Relaxed structures: MgS0.9375Se0.0625/Hg0.4375Zn0.5625S0.4375Se0.4375Te0.125 on InP(001)

Each layer is strained to the substrate's lattice, and an alloy is one quasirandom cell.

Bulk Hg0.4375Zn0.5625S0.4375Se0.4375Te0.125, strained in its (001) plane (7 Hg, 7 S, 7 Se, 2 Te and 9 Zn atoms), relaxed in r2SCAN+rVV10:
32
Lattice="8.3226 0 0 0 8.3226 0 0 0 11.3323" pbc="T T T"
Hg 8.185 0.044 0.643
Zn 4.191 0.246 0.723
Zn 4.124 3.997 0.781
Zn 0.022 4.121 0.774
S 2.077 4.075 1.931
Se 2.161 0.07 2.051
Se 6.228 4.104 2.099
Se 6.081 0.046 2.299
Hg 2.233 6.146 3.436
Zn 6.149 6.145 3.489
Zn 6.217 2.165 3.579
Hg 2.153 2.155 3.697
S 8.178 2.181 4.813
Se 8.223 6.157 4.8
S 4.35 2.242 4.987
S 4.319 6.02 4.959
Hg 8.072 0.06 6.18
Hg 4.267 8.253 6.226
Zn 4.248 4.124 6.394
Hg 8.285 4.107 6.53
S 2.262 4.004 7.7
Te 2.021 0.17 7.779
S 6.095 4.126 7.888
Se 6.216 0.01 8.058
Hg 2.101 6.115 9.159
Zn 6.273 6.103 9.162
Zn 6.154 2.193 9.276
Zn 2.225 2.279 9.304
Se 0.009 2.267 10.504
Se 8.215 6.068 10.634
S 4.189 2.149 10.652
Te 4.285 6.251 10.808

A superlattice of the two layers (10 Hg, 24 Mg, 34 S, 12 Se, 2 Te and 14 Zn atoms), relaxed in r2SCAN:
96
Lattice="8.3226 0 0 0 8.3226 0 0 0 33.0295" pbc="T T T"
Mg 4.2 4.187 0.628
Mg 4.194 8.319 0.58
Mg 8.291 0.049 0.654
Mg 8.283 4.147 0.672
S 2.098 0.008 1.91
S 2.092 4.175 1.924
S 6.222 0.005 1.993
S 6.227 4.178 2.02
Mg 2.106 2.086 3.256
Mg 6.22 2.083 3.313
Mg 2.088 6.257 3.268
Mg 6.234 6.26 3.33
S 0.017 2.085 4.574
S 4.146 2.086 4.64
S 0.017 6.249 4.616
S 4.144 6.249 4.642
Mg 0.01 0.024 5.92
Mg 0.01 4.148 5.92
Mg 4.153 0.006 5.973
Mg 4.154 4.166 5.972
S 2.059 0.017 7.28
S 6.265 0.016 7.262
S 2.061 4.147 7.286
S 6.264 4.147 7.268
Mg 2.069 2.076 8.639
Mg 6.257 2.078 8.63
Mg 2.01 6.246 8.58
Mg 6.316 6.245 8.573
S 0 2.072 9.989
S 4.164 2.063 9.955
S 0.001 6.241 9.995
Se 4.164 6.251 9.961
Mg 4.156 4.092 11.335
Mg 0.009 4.15 11.33
Mg 0.002 8.322 11.339
Mg 4.164 0.059 11.383
S 6.235 4.136 12.64
S 2.072 0.003 12.701
S 6.256 0.002 12.698
S 2.092 4.135 12.669
Mg 2.086 2.078 14.039
Mg 6.243 2.093 14.01
Mg 2.098 6.22 13.996
Mg 6.229 6.205 13.972
S 8.313 2.177 15.309
S 8.315 6.102 15.268
S 4.176 6.227 15.348
S 4.179 2.056 15.353
Zn 4.126 4.143 16.563
Zn 0.032 4.151 16.584
Zn 4.194 8.293 16.554
Hg 8.219 8.28 16.683
S 2.095 4.133 17.774
Se 6.219 4.145 17.931
Se 2.212 8.319 17.985
Se 6.049 8.297 18.196
Zn 6.202 2.171 19.411
Hg 2.219 6.098 19.42
Zn 6.148 6.103 19.421
Hg 2.191 2.191 19.489
S 8.19 2.178 20.648
Se 8.21 6.153 20.763
S 4.354 2.244 20.872
S 4.324 6.018 20.914
Hg 8.098 0.104 22.098
Hg 4.28 8.279 22.171
Zn 4.251 4.106 22.326
Hg 8.294 4.058 22.438
S 2.263 3.999 23.649
Te 2.029 0.167 23.742
S 6.104 4.12 23.826
Se 6.238 0.027 24.004
Hg 2.111 6.11 25.136
Zn 6.272 6.106 25.105
Zn 6.152 2.215 25.249
Zn 2.229 2.287 25.268
Se 0.008 2.299 26.486
S 4.193 2.176 26.648
Se 8.207 6.051 26.606
Te 4.299 6.24 26.797
Hg 8.19 0.045 27.897
Zn 4.215 0.256 28.035
Zn 8.305 4.127 28.135
Zn 4.136 4.003 28.165
Se 2.155 0.087 29.328
S 2.058 4.098 29.304
Se 6.228 4.105 29.546
Se 6.12 0.076 29.599
Hg 2.159 6.199 30.781
Zn 6.154 6.228 30.875
Hg 2.055 2.131 31.002
Zn 6.23 2.11 31.016
Se 8.216 6.252 32.232
S 4.274 2.115 32.348
S 8.181 2.105 32.349
S 4.274 6.232 32.286
